Relaxed crystal structures

CaB2O4 (Imm2), no spin, relaxed in r2SCAN:
{"group": "Imm2", "cell": {"a": 7.538, "b": 7.674, "c": 4.425}, "sites": [["Ca", "2a", 0, 0, 0.5595], ["Ca", "2b", 0, 0.5, 0.07], ["B", "8e", 0.1866, 0.3286, 0.5586], ["O", "4d", 0, 0.3158, 0.6733], ["O", "4c", 0.2732, 0, 0.9192], ["O", "8e", 0.2014, 0.193, 0.326]]}

CaB2O4 (C2), no spin, relaxed in r2SCAN:
{"group": "C2", "cell": {"a": 4.418, "b": 7.636, "c": 7.5, "beta": 91.71}, "sites": [["Ca", "2a", 0, 0.04, 0], ["Ca", "2b", 0, 0.0278, 0.5], ["B", "4c", 0.0227, 0.3584, 0.307], ["B", "4c", 1.022, 0.6912, 0.1925], ["O", "2a", 0, 0.7436, 0], ["O", "2b", 0, 0.4125, 0.5], ["O", "4c", 0.4196, 1.0082, 0.2002], ["O", "4c", 0.8426, 0.2021, 0.2571], ["O", "4c", 0.8458, 0.8161, 0.292]]}
